Relaxed structures from a DFT study of the reaction O-H* + SiMe(OMe)3 → O-SiMe(OMe)2* + MeOH (first ligand exchange) on amorphous SiO2 with 4.1 OH per nm²

They can include metastable forms, forms that only their symmetry keeps from distorting, and reference structures, such as a clean host or a free molecule. Many lattices were held, and may come from another functional. Learned potentials proposed many of the starting structures, and made any amorphous part.

A free molecule (4 C, 12 H, 3 O and 1 Si atoms), relaxed in r2SCAN+rVV10:
20
pbc="F F F"
Si -0.083 0.225 -0.336
C -0.069 -0.208 -2.13
H -0.789 -0.999 -2.354
H -0.332 0.661 -2.738
H 0.919 -0.556 -2.444
C 2.361 1.222 0.189
O 0.96 1.412 0.062
H 2.817 0.975 -0.777
H 2.588 0.422 0.901
H 2.798 2.155 0.548
C -1.939 1.207 1.312
O -1.587 0.746 0.013
H -1.392 2.121 1.563
H -1.724 0.449 2.074
H -3.009 1.418 1.317
C -0.335 -2.296 0.553
O 0.346 -1.052 0.601
H 0.024 -2.914 1.377
H -0.136 -2.821 -0.389
H -1.418 -2.165 0.659

A slab (4 C, 24 H, 63 O and 30 Si atoms), relaxed in r2SCAN+rVV10 with the first 34 atoms held:
121
Lattice="12.0481 0 0 -0.1842 12.0409 0 0 0 30" pbc="T T F"
H 6.495 8.504 6
H 1.397 2.37 6.221
H 5.891 4.253 6.189
H 11.44 11.547 6.235
O 0.269 11.591 6.618
O 0.771 2.226 6.933
O 8.161 3.645 7.092
H 10.633 4.226 7.212
Si 6.606 3.958 7.436
Si 6.571 8.685 7.449
Si 0.771 0.764 7.654
O 7.192 10.182 7.744
H 2.94 4.14 7.884
Si 9.444 3.98 8.027
O 5.941 2.668 8.148
O 7.549 7.546 8.092
O 5.076 8.57 8.086
O 2.237 0.405 8.21
O 6.488 5.182 8.481
O 9.145 0.083 8.704
O 11.695 0.874 8.784
O 9.067 5.368 8.81
O 3.884 10.753 8.875
O 9.703 2.679 8.951
Si 7.654 6.183 8.968
Si 7.948 10.878 9.001
Si 3.326 0.06 9.346
Si 10.2 1.178 9.301
Si 4.285 9.267 9.312
O 8.806 9.659 9.647
O 2.968 8.441 9.835
O 6.863 11.426 10.101
O 5.329 9.28 10.562
O 2.308 11.819 10.685
Si 3.012 4.29 9.329
O 3.004 5.887 9.457
O 4.471 1.164 9.663
Si 5.367 2.517 9.669
O 4.381 3.747 9.991
O 1.804 3.583 10.153
O 7.321 6.418 10.537
Si 2.85 7.019 10.568
O 6.534 2.631 10.803
O 10.353 1.091 10.903
Si 9.196 9.473 11.216
O 1.403 6.793 11.27
O 10.681 10.003 11.496
O 11.729 3.265 11.564
O 4.134 7.023 11.574
Si 1.296 3.308 11.669
O 9.006 7.958 11.711
Si 7.108 11.489 11.707
O 9.047 3.174 11.792
Si 10.453 2.346 11.933
Si 4.966 8.393 11.906
O 7.965 0.862 12.022
Si 7.608 2.433 12.008
Si 7.663 7.078 11.967
Si 2.011 0.284 12.139
O 8.174 10.355 12.106
O 1.96 1.92 12.232
O 0.336 11.791 12.377
O 6.409 7.987 12.494
O 1.693 4.579 12.636
Si 1.174 6.13 12.736
O 5.867 11.328 12.735
O 3.972 9.251 12.845
Si 11.424 10.579 12.81
O 7.953 6.039 13.165
O 11.718 6.16 13.345
O 0.24 9.318 13.344
O 2.771 11.626 13.265
O 10.732 1.807 13.422
O 7.103 2.755 13.511
O 1.975 7.176 13.708
Si 3.377 10.274 13.946
O 10.375 11.218 13.886
Si 1.175 8.459 14.355
Si 5.952 11.286 14.388
Si 10.286 0.685 14.505
H 8.022 10.45 14.592
Si 8.27 6.434 14.725
O 9.718 7.189 14.745
O 8.709 0.915 14.766
Si 7.37 1.852 14.866
H 2.587 3.838 14.944
Si 11.212 6.605 14.852
O 2.288 9.501 14.878
O 7.12 10.265 14.883
O 4.568 10.676 14.94
O 6.195 0.742 14.963
H 7.03 8.278 15.152
O 7.123 7.341 15.384
O 0.169 7.769 15.424
H 3.121 1.114 15.57
O 8.429 5.073 15.607
H 2.665 5.475 15.642
O 11.163 5.329 15.845
O 11.028 0.862 15.909
C 2.606 4.411 15.874
H 9.351 4.918 15.892
H 7.607 3.696 16.048
H 11.988 0.961 16.061
H -0.043 4.891 16.129
O 7.305 2.77 16.168
C 2.69 0.776 16.516
H 3.486 4.124 16.458
H 2.28 11.752 16.454
O 1.4 4.176 16.625
O 1.457 1.472 16.771
H 3.404 0.95 17.322
Si 1.298 2.86 17.627
H 10.899 2.816 17.652
C 11.685 2.94 18.401
O 2.56 2.878 18.656
H 3.262 4.831 18.84
H 11.53 3.895 18.909
H 11.569 2.136 19.132
C 2.896 4.006 19.458
H 2.034 4.354 20.038
H 3.684 3.704 20.148

A slab (4 C, 24 H, 63 O and 30 Si atoms), relaxed in r2SCAN+rVV10 with the first 34 atoms held:
121
Lattice="12.0481 0 0 -0.1842 12.0409 0 0 0 30" pbc="T T F"
H 6.495 8.504 6
H 1.397 2.37 6.221
H 5.891 4.253 6.189
H 11.44 11.547 6.235
O 0.269 11.591 6.618
O 0.771 2.226 6.933
O 8.161 3.645 7.092
H 10.633 4.226 7.212
Si 6.606 3.958 7.436
Si 6.571 8.685 7.449
Si 0.771 0.764 7.654
O 7.192 10.182 7.744
H 2.94 4.14 7.884
Si 9.444 3.98 8.027
O 5.941 2.668 8.148
O 7.549 7.546 8.092
O 5.076 8.57 8.086
O 2.237 0.405 8.21
O 6.488 5.182 8.481
O 9.145 0.083 8.704
O 11.695 0.874 8.784
O 9.067 5.368 8.81
O 3.884 10.753 8.875
O 9.703 2.679 8.951
Si 7.654 6.183 8.968
Si 7.948 10.878 9.001
Si 3.326 0.06 9.346
Si 10.2 1.178 9.301
Si 4.285 9.267 9.312
O 8.806 9.659 9.647
O 2.968 8.441 9.835
O 6.863 11.426 10.101
O 5.329 9.28 10.562
O 2.308 11.819 10.685
Si 3.011 4.29 9.329
O 3.002 5.887 9.458
O 4.472 1.164 9.663
Si 5.367 2.517 9.669
O 4.381 3.747 9.991
O 1.803 3.58 10.151
O 7.321 6.418 10.537
Si 2.849 7.019 10.568
O 6.534 2.632 10.803
O 10.352 1.091 10.903
Si 9.196 9.474 11.216
O 1.401 6.796 11.269
O 10.682 10.004 11.495
O 11.73 3.264 11.565
O 4.134 7.023 11.573
Si 1.296 3.307 11.667
O 9.006 7.958 11.711
Si 7.108 11.488 11.707
O 9.048 3.174 11.792
Si 10.453 2.346 11.934
Si 4.965 8.394 11.906
O 7.964 0.862 12.022
Si 7.608 2.434 12.007
Si 7.663 7.079 11.966
Si 2.012 0.284 12.14
O 8.175 10.356 12.106
O 1.961 1.92 12.233
O 0.336 11.791 12.377
O 6.408 7.988 12.493
O 1.694 4.58 12.631
Si 1.172 6.129 12.734
O 5.867 11.329 12.736
O 3.97 9.252 12.843
Si 11.425 10.579 12.809
O 7.951 6.041 13.165
O 11.716 6.157 13.344
O 0.241 9.317 13.343
O 2.771 11.625 13.265
O 10.73 1.806 13.423
O 7.104 2.755 13.511
O 1.974 7.175 13.705
Si 3.376 10.273 13.946
O 10.378 11.217 13.888
Si 1.174 8.457 14.354
Si 5.951 11.286 14.389
Si 10.284 0.684 14.505
H 8.024 10.461 14.609
Si 8.267 6.436 14.725
O 9.716 7.189 14.744
O 8.706 0.911 14.764
Si 7.369 1.851 14.865
H 2.543 3.686 14.935
Si 11.209 6.603 14.851
O 2.285 9.502 14.876
O 7.12 10.268 14.888
O 4.567 10.677 14.94
O 6.192 0.742 14.962
H 7.032 8.285 15.151
O 7.123 7.348 15.383
O 0.166 7.767 15.422
H 2.582 5.374 15.501
H 3.09 1.094 15.565
O 8.422 5.077 15.609
C 2.556 4.33 15.817
O 11.153 5.328 15.844
O 11.02 0.862 15.912
H 9.343 4.919 15.893
H 7.604 3.696 16.049
H 11.981 0.938 16.072
H -0.06 4.871 16.118
O 7.31 2.767 16.169
H 3.45 4.117 16.411
C 2.69 0.757 16.524
H 2.306 11.727 16.479
O 1.367 4.125 16.601
O 1.448 1.425 16.803
H 3.419 0.956 17.311
Si 1.288 2.83 17.633
H 10.891 2.784 17.69
C 11.686 2.916 18.427
O 2.572 2.88 18.63
H 2.859 4.945 18.788
H 11.542 3.88 18.922
H 11.579 2.126 19.172
C 2.955 4.028 19.379
H 3.998 3.906 19.673
H 2.34 4.122 20.28

A slab (4 C, 24 H, 63 O and 30 Si atoms), relaxed in r2SCAN+rVV10 with the first 34 atoms held:
121
Lattice="12.0481 0 0 -0.1842 12.0409 0 0 0 30" pbc="T T F"
H 6.495 8.504 6
H 1.397 2.37 6.221
H 5.891 4.253 6.189
H 11.44 11.547 6.235
O 0.269 11.591 6.618
O 0.771 2.226 6.933
O 8.161 3.645 7.092
H 10.633 4.226 7.212
Si 6.606 3.958 7.436
Si 6.571 8.685 7.449
Si 0.771 0.764 7.654
O 7.192 10.182 7.744
H 2.94 4.14 7.884
Si 9.444 3.98 8.027
O 5.941 2.668 8.148
O 7.549 7.546 8.092
O 5.076 8.57 8.086
O 2.237 0.405 8.21
O 6.488 5.182 8.481
O 9.145 0.083 8.704
O 11.695 0.874 8.784
O 9.067 5.368 8.81
O 3.884 10.753 8.875
O 9.703 2.679 8.951
Si 7.654 6.183 8.968
Si 7.948 10.878 9.001
Si 3.326 0.06 9.346
Si 10.2 1.178 9.301
Si 4.285 9.267 9.312
O 8.806 9.659 9.647
O 2.968 8.441 9.835
O 6.863 11.426 10.101
O 5.329 9.28 10.562
O 2.308 11.819 10.685
Si 3.02 4.293 9.33
O 2.998 5.888 9.473
O 4.47 1.166 9.661
Si 5.367 2.515 9.668
O 4.393 3.754 9.99
O 1.819 3.566 10.145
O 7.316 6.419 10.535
Si 2.843 7.024 10.581
O 6.538 2.615 10.8
O 10.353 1.092 10.903
Si 9.202 9.471 11.215
O 1.395 6.79 11.287
O 11.737 3.277 11.537
O 10.686 9.994 11.515
O 4.126 7.035 11.586
Si 1.307 3.299 11.66
O 8.999 7.958 11.709
Si 7.114 11.491 11.701
O 9.05 3.181 11.772
Si 10.461 2.366 11.907
Si 4.95 8.413 11.92
O 7.975 0.86 12.047
Si 7.616 2.433 12
Si 7.646 7.088 11.963
O 8.187 10.363 12.105
Si 2.024 0.268 12.152
O 1.95 1.906 12.228
O 0.347 11.772 12.395
O 6.403 8.009 12.488
O 1.706 4.564 12.631
O 5.868 11.319 12.714
Si 1.172 6.108 12.75
Si 11.43 10.568 12.831
O 3.959 9.265 12.86
O 7.926 6.055 13.167
O 2.788 11.617 13.268
O 10.745 1.837 13.4
O 11.718 6.095 13.377
O 0.215 9.303 13.394
O 7.125 2.768 13.505
O 1.963 7.154 13.723
O 10.365 11.238 13.891
Si 3.372 10.28 13.993
Si 1.172 8.433 14.385
H 8.051 10.393 14.409
Si 5.98 11.26 14.361
Si 10.32 0.713 14.477
Si 8.235 6.483 14.721
O 9.705 7.201 14.727
H 1.538 2.446 14.836
O 7.19 10.273 14.83
O 6.258 0.715 14.937
O 8.782 1.02 14.855
Si 7.379 1.874 14.862
Si 11.184 6.578 14.863
O 2.29 9.468 14.896
O 4.621 10.638 14.94
H 7.048 8.374 15.12
H 1.917 4.099 15.386
O 7.113 7.434 15.356
O 0.156 7.725 15.44
O 8.337 5.135 15.632
C 1.643 3.093 15.709
O 11.26 0.868 15.779
H 9.262 4.992 15.924
O 11.026 5.333 15.883
H 7.487 3.747 16.02
H 11.653 4.586 16.046
O 7.234 2.806 16.153
O 2.684 0.08 16.256
H 2.423 2.69 16.356
O 0.396 3.189 16.426
H 1.838 0.02 16.721
H 4.592 0.606 16.732
Si 11.618 1.88 17.001
C 3.668 0.346 17.246
H 9.375 2.884 17.217
H 3.382 1.189 17.888
C 10.156 2.533 17.896
H 3.67 11.51 17.88
O 0.539 0.972 17.958
H 9.704 1.744 18.503
H 10.431 3.36 18.557
H 1.472 2.356 19.217
C 0.929 1.405 19.26
H 1.585 0.643 19.683
H 0.056 1.521 19.91

A slab (4 C, 24 H, 63 O and 30 Si atoms), relaxed in r2SCAN+rVV10 with the first 34 atoms held:
121
Lattice="12.0481 0 0 -0.1842 12.0409 0 0 0 30" pbc="T T F"
H 6.495 8.504 6
H 1.397 2.37 6.221
H 5.891 4.253 6.189
H 11.44 11.547 6.235
O 0.269 11.591 6.618
O 0.771 2.226 6.933
O 8.161 3.645 7.092
H 10.633 4.226 7.212
Si 6.606 3.958 7.436
Si 6.571 8.685 7.449
Si 0.771 0.764 7.654
O 7.192 10.182 7.744
H 2.94 4.14 7.884
Si 9.444 3.98 8.027
O 5.941 2.668 8.148
O 7.549 7.546 8.092
O 5.076 8.57 8.086
O 2.237 0.405 8.21
O 6.488 5.182 8.481
O 9.145 0.083 8.704
O 11.695 0.874 8.784
O 9.067 5.368 8.81
O 3.884 10.753 8.875
O 9.703 2.679 8.951
Si 7.654 6.183 8.968
Si 7.948 10.878 9.001
Si 3.326 0.06 9.346
Si 10.2 1.178 9.301
Si 4.285 9.267 9.312
O 8.806 9.659 9.647
O 2.968 8.441 9.835
O 6.863 11.426 10.101
O 5.329 9.28 10.562
O 2.308 11.819 10.685
Si 3.015 4.295 9.328
O 3.004 5.89 9.466
O 4.471 1.164 9.661
Si 5.364 2.516 9.667
O 4.385 3.75 9.99
O 1.807 3.579 10.141
O 7.318 6.418 10.536
Si 2.845 7.022 10.577
O 6.534 2.622 10.8
O 10.355 1.096 10.903
Si 9.198 9.472 11.217
O 1.4 6.79 11.282
O 10.682 9.997 11.509
O 11.734 3.281 11.552
O 4.13 7.03 11.582
Si 1.303 3.31 11.659
O 9.002 7.957 11.709
Si 7.114 11.494 11.703
O 9.047 3.186 11.77
Si 10.456 2.366 11.914
Si 4.96 8.402 11.912
O 7.975 0.864 12.034
Si 7.615 2.437 11.997
Si 7.655 7.082 11.965
Si 2.011 0.276 12.144
O 8.177 10.359 12.106
O 1.951 1.912 12.214
O 0.337 11.778 12.388
O 6.408 8 12.49
O 1.714 4.571 12.628
O 5.867 11.339 12.724
Si 1.181 6.117 12.751
Si 11.422 10.571 12.827
O 3.972 9.265 12.851
O 7.939 6.048 13.167
O 2.771 11.629 13.274
O 10.723 1.834 13.408
O 11.727 6.105 13.371
O 0.215 9.31 13.387
O 7.119 2.767 13.502
O 1.97 7.173 13.715
O 10.353 11.232 13.881
Si 3.368 10.276 13.964
Si 1.168 8.443 14.384
Si 5.957 11.283 14.371
Si 10.3 0.701 14.48
H 8.032 10.435 14.503
H 1.502 2.479 14.643
Si 8.253 6.464 14.724
O 9.718 7.188 14.736
O 8.743 0.971 14.818
Si 7.38 1.877 14.86
Si 11.2 6.568 14.866
O 2.284 9.493 14.886
O 7.147 10.289 14.863
O 4.581 10.683 14.938
O 6.217 0.746 14.951
H 7.047 8.344 15.131
H 2.138 3.933 15.448
O 7.122 7.405 15.362
O 0.162 7.728 15.439
C 1.688 2.952 15.61
O 8.368 5.111 15.626
O 11.208 0.847 15.79
H 9.294 4.972 15.917
O 11.066 5.309 15.868
H 7.525 3.735 16.042
H 11.698 4.552 15.99
H 2.365 2.331 16.2
O 7.265 2.794 16.16
H 4.706 1.207 16.255
O 0.442 3.148 16.31
O 4.154 1.143 17.045
Si 11.702 1.851 16.977
H 9.522 2.959 17.298
H 4.787 11.337 17.592
O 0.685 0.947 17.837
C 10.298 2.538 17.942
C 4.864 0.323 17.963
H 5.857 0.733 18.184
H 9.823 1.746 18.529
H 2.324 1.996 18.562
H 10.63 3.32 18.63
H 4.287 0.296 18.889
C 1.446 1.457 18.928
H 1.778 0.607 19.526
H 0.847 2.117 19.566

A slab (4 C, 24 H, 63 O and 30 Si atoms), relaxed in r2SCAN+rVV10 with the first 34 atoms held:
121
Lattice="12.0481 0 0 -0.1842 12.0409 0 0 0 30" pbc="T T F"
H 6.495 8.504 6
H 1.397 2.37 6.221
H 5.891 4.253 6.189
H 11.44 11.547 6.235
O 0.269 11.591 6.618
O 0.771 2.226 6.933
O 8.161 3.645 7.092
H 10.633 4.226 7.212
Si 6.606 3.958 7.436
Si 6.571 8.685 7.449
Si 0.771 0.764 7.654
O 7.192 10.182 7.744
H 2.94 4.14 7.884
Si 9.444 3.98 8.027
O 5.941 2.668 8.148
O 7.549 7.546 8.092
O 5.076 8.57 8.086
O 2.237 0.405 8.21
O 6.488 5.182 8.481
O 9.145 0.083 8.704
O 11.695 0.874 8.784
O 9.067 5.368 8.81
O 3.884 10.753 8.875
O 9.703 2.679 8.951
Si 7.654 6.183 8.968
Si 7.948 10.878 9.001
Si 3.326 0.06 9.346
Si 10.2 1.178 9.301
Si 4.285 9.267 9.312
O 8.806 9.659 9.647
O 2.968 8.441 9.835
O 6.863 11.426 10.101
O 5.329 9.28 10.562
O 2.308 11.819 10.685
Si 3.007 4.294 9.326
O 3.004 5.89 9.461
O 4.472 1.166 9.664
Si 5.363 2.521 9.671
O 4.375 3.75 9.993
O 1.795 3.578 10.135
O 7.345 6.423 10.543
Si 2.841 7.021 10.571
O 6.516 2.657 10.822
O 10.355 1.088 10.9
Si 9.193 9.49 11.217
O 1.396 6.787 11.269
O 10.68 10.023 11.466
O 11.736 3.254 11.564
O 4.125 7.03 11.58
Si 1.301 3.3 11.655
O 9.02 7.979 11.731
Si 7.103 11.5 11.71
O 9.055 3.192 11.755
Si 10.449 2.35 11.917
Si 4.966 8.399 11.911
O 7.976 0.875 11.979
Si 7.625 2.443 11.992
Si 7.683 7.09 11.977
Si 2.009 0.286 12.134
O 8.168 10.367 12.108
O 1.982 1.922 12.217
O 0.32 11.821 12.325
O 6.408 7.98 12.487
O 1.706 4.563 12.619
Si 1.144 6.099 12.724
O 5.861 11.388 12.75
Si 11.472 10.564 12.761
O 3.991 9.255 12.871
O 7.99 6.067 13.18
O 0.319 9.309 13.232
O 11.677 6.104 13.302
O 2.73 11.604 13.269
O 10.682 1.803 13.411
H 4.292 3.898 13.434
O 7.189 2.738 13.527
H 5.677 5.006 13.46
O 1.934 7.128 13.724
H 4.044 5.627 13.814
C 4.719 4.777 13.927
O 10.472 11.16 13.901
Si 3.342 10.263 13.964
Si 1.129 8.429 14.329
Si 5.909 11.352 14.407
Si 10.322 0.619 14.452
O 8.719 0.713 14.676
H 2.391 2.712 14.701
Si 7.496 1.8 14.847
Si 8.173 6.386 14.788
Si 11.34 6.352 14.912
O 2.262 9.453 14.876
O 7.103 10.37 14.916
O 4.525 10.738 14.943
H 7.973 10.792 14.902
O 6.214 0.809 14.999
H 7.364 8.604 14.957
O 9.758 6.446 15.096
O 4.96 4.514 15.321
O 7.387 7.687 15.278
O 0.025 7.782 15.326
H 3.636 1.732 15.484
H 6.555 5.062 15.622
O 7.537 5.166 15.65
C 2.896 2.521 15.652
O 11.169 0.795 15.814
O 11.912 5.147 15.812
H 7.823 3.653 16.028
H 0.824 5.127 16.015
O 7.808 2.669 16.143
H 3.578 7.058 16.133
H 11.059 1.618 16.301
Si 3.7 4.044 16.294
O 2.568 5.241 16.327
H 2.151 2.145 16.357
C 2.927 6.536 16.842
H 2.008 7.106 16.98
H 5.288 2.104 17.682
O 4.291 3.945 17.795
H 3.437 6.436 17.802
H 6.278 3.489 18.175
C 5.288 3.036 18.257
H 5.078 2.809 19.303

A slab (4 C, 24 H, 63 O and 30 Si atoms), relaxed in r2SCAN+rVV10 with the first 34 atoms held:
121
Lattice="12.0481 0 0 -0.1842 12.0409 0 0 0 30" pbc="T T F"
H 6.495 8.504 6
H 1.397 2.37 6.221
H 5.891 4.253 6.189
H 11.44 11.547 6.235
O 0.269 11.591 6.618
O 0.771 2.226 6.933
O 8.161 3.645 7.092
H 10.633 4.226 7.212
Si 6.606 3.958 7.436
Si 6.571 8.685 7.449
Si 0.771 0.764 7.654
O 7.192 10.182 7.744
H 2.94 4.14 7.884
Si 9.444 3.98 8.027
O 5.941 2.668 8.148
O 7.549 7.546 8.092
O 5.076 8.57 8.086
O 2.237 0.405 8.21
O 6.488 5.182 8.481
O 9.145 0.083 8.704
O 11.695 0.874 8.784
O 9.067 5.368 8.81
O 3.884 10.753 8.875
O 9.703 2.679 8.951
Si 7.654 6.183 8.968
Si 7.948 10.878 9.001
Si 3.326 0.06 9.346
Si 10.2 1.178 9.301
Si 4.285 9.267 9.312
O 8.806 9.659 9.647
O 2.968 8.441 9.835
O 6.863 11.426 10.101
O 5.329 9.28 10.562
O 2.308 11.819 10.685
Si 3.012 4.295 9.327
O 3.008 5.891 9.455
O 4.47 1.165 9.661
Si 5.364 2.517 9.669
O 4.38 3.748 9.99
O 1.801 3.592 10.148
O 7.32 6.42 10.536
Si 2.852 7.019 10.568
O 6.524 2.628 10.809
O 10.35 1.094 10.902
Si 9.195 9.476 11.218
O 1.407 6.79 11.271
O 11.723 3.276 11.543
O 10.676 10.014 11.509
O 4.138 7.021 11.573
Si 1.289 3.31 11.661
O 9.007 7.959 11.712
Si 7.108 11.49 11.706
O 9.037 3.185 11.77
Si 10.445 2.363 11.915
Si 4.967 8.393 11.906
O 7.968 0.862 12.022
Si 7.607 2.433 12.004
Si 7.663 7.079 11.965
Si 2.012 0.288 12.139
O 8.17 10.354 12.107
O 1.957 1.923 12.217
O 0.336 11.799 12.38
O 6.41 7.989 12.494
O 1.683 4.576 12.636
Si 1.169 6.127 12.737
O 5.867 11.333 12.736
O 3.973 9.25 12.845
Si 11.422 10.591 12.821
O 7.947 6.035 13.161
O 11.705 6.166 13.328
O 0.239 9.327 13.349
O 2.774 11.625 13.262
O 10.714 1.838 13.407
O 7.121 2.747 13.517
O 1.967 7.17 13.714
Si 3.374 10.271 13.945
O 10.383 11.238 13.903
H 3.432 3.76 14.117
Si 1.168 8.456 14.355
Si 5.956 11.277 14.388
Si 10.307 0.718 14.502
H 8.029 10.457 14.617
Si 8.26 6.423 14.723
O 9.705 7.18 14.747
O 8.725 0.904 14.783
H 4.403 2.477 14.849
Si 11.2 6.597 14.837
Si 7.389 1.842 14.869
O 2.287 9.494 14.877
O 7.123 10.257 14.883
O 4.569 10.676 14.938
O 6.21 0.732 14.97
C 3.878 3.415 15.052
H 7.02 8.265 15.152
H 4.631 4.145 15.365
O 7.11 7.327 15.383
O 0.146 7.769 15.414
O 8.419 5.061 15.603
O 11.151 5.309 15.819
H 1.337 11.897 15.783
O 11.127 0.934 15.859
H 11.958 1.45 15.872
H 9.342 4.903 15.886
H 3.168 0.506 15.953
O 1.598 1.901 15.987
H 7.621 3.686 16.049
H -0.058 4.839 16.045
O 7.312 2.761 16.17
C 2.133 0.598 16.296
Si 2.594 3.168 16.346
H 2.75 6.168 16.39
O 1.557 4.45 16.474
C 2.075 5.653 17.081
H 1.23 6.303 17.306
H 2.09 0.42 17.372
H 4.96 1.777 17.424
O 3.25 2.93 17.813
H 5.268 3.448 17.919
H 2.603 5.41 18.006
C 4.613 2.588 18.073
H 4.679 2.266 19.113

A slab (4 C, 24 H, 63 O and 30 Si atoms), relaxed in r2SCAN+rVV10 with the first 34 atoms held:
121
Lattice="12.0481 0 0 -0.1842 12.0409 0 0 0 30" pbc="T T F"
H 6.495 8.504 6
H 1.397 2.37 6.221
H 5.891 4.253 6.189
H 11.44 11.547 6.235
O 0.269 11.591 6.618
O 0.771 2.226 6.933
O 8.161 3.645 7.092
H 10.633 4.226 7.212
Si 6.606 3.958 7.436
Si 6.571 8.685 7.449
Si 0.771 0.764 7.654
O 7.192 10.182 7.744
H 2.94 4.14 7.884
Si 9.444 3.98 8.027
O 5.941 2.668 8.148
O 7.549 7.546 8.092
O 5.076 8.57 8.086
O 2.237 0.405 8.21
O 6.488 5.182 8.481
O 9.145 0.083 8.704
O 11.695 0.874 8.784
O 9.067 5.368 8.81
O 3.884 10.753 8.875
O 9.703 2.679 8.951
Si 7.654 6.183 8.968
Si 7.948 10.878 9.001
Si 3.326 0.06 9.346
Si 10.2 1.178 9.301
Si 4.285 9.267 9.312
O 8.806 9.659 9.647
O 2.968 8.441 9.835
O 6.863 11.426 10.101
O 5.329 9.28 10.562
O 2.308 11.819 10.685
Si 3.015 4.296 9.329
O 3.013 5.892 9.465
O 4.473 1.164 9.662
Si 5.366 2.517 9.67
O 4.383 3.747 9.992
O 1.802 3.588 10.143
O 7.311 6.418 10.535
Si 2.842 7.022 10.576
O 6.531 2.628 10.81
O 10.352 1.093 10.902
Si 9.196 9.466 11.215
O 1.397 6.789 11.273
O 10.688 9.978 11.486
O 11.731 3.274 11.556
O 4.124 7.033 11.587
Si 1.299 3.318 11.662
O 8.991 7.953 11.714
Si 7.112 11.491 11.704
O 9.05 3.18 11.784
Si 10.457 2.356 11.92
Si 4.955 8.406 11.913
O 7.977 0.862 12.021
Si 7.615 2.433 12.005
Si 7.644 7.078 11.966
Si 2.005 0.29 12.136
O 8.18 10.358 12.107
O 1.959 1.925 12.216
O 0.32 11.807 12.345
O 6.399 7.997 12.497
O 1.693 4.582 12.629
Si 1.165 6.128 12.747
O 5.871 11.34 12.732
O 3.969 9.275 12.849
Si 11.451 10.564 12.783
O 7.917 6.034 13.164
O 11.699 6.17 13.335
O 0.309 9.336 13.304
O 2.751 11.638 13.276
O 10.733 1.813 13.412
O 7.135 2.745 13.52
O 1.968 7.176 13.707
O 10.382 11.185 13.862
Si 3.366 10.29 13.958
H 4.124 5.532 14.079
Si 1.191 8.46 14.363
Si 5.954 11.284 14.384
Si 10.311 0.658 14.456
H 7.995 10.372 14.463
Si 8.247 6.442 14.718
O 9.68 7.216 14.71
O 8.748 0.888 14.779
H 4.664 4.005 14.799
Si 11.182 6.647 14.829
Si 7.41 1.835 14.867
H 2.419 2.852 14.859
O 2.296 9.505 14.896
O 7.122 10.25 14.858
O 4.567 10.696 14.942
O 6.232 0.733 14.972
H 0.651 2.927 15.03
C 4.409 5.047 15.016
H 7.013 8.29 15.144
H 5.32 5.537 15.377
O 7.1 7.353 15.383
O 0.103 7.839 15.384
C 1.599 3.157 15.517
O 8.418 5.094 15.616
O 11.25 0.885 15.756
O 1.641 4.573 15.768
H 9.34 4.956 15.911
O 11.141 5.389 15.851
H 7.653 3.688 16.037
H -0.008 5.018 16.028
O 7.377 2.754 16.17
Si 3.083 5.211 16.291
H 11.209 0.25 16.474
H 1.657 2.605 16.459
O 2.676 6.755 16.612
H 4.487 7.799 16.613
H 4.728 2.832 17.164
C 3.611 7.626 17.25
H 3.114 8.581 17.425
O 3.509 4.457 17.671
H 5.586 4.265 17.756
C 4.677 3.667 17.87
H 3.939 7.209 18.207
H 4.641 3.27 18.885
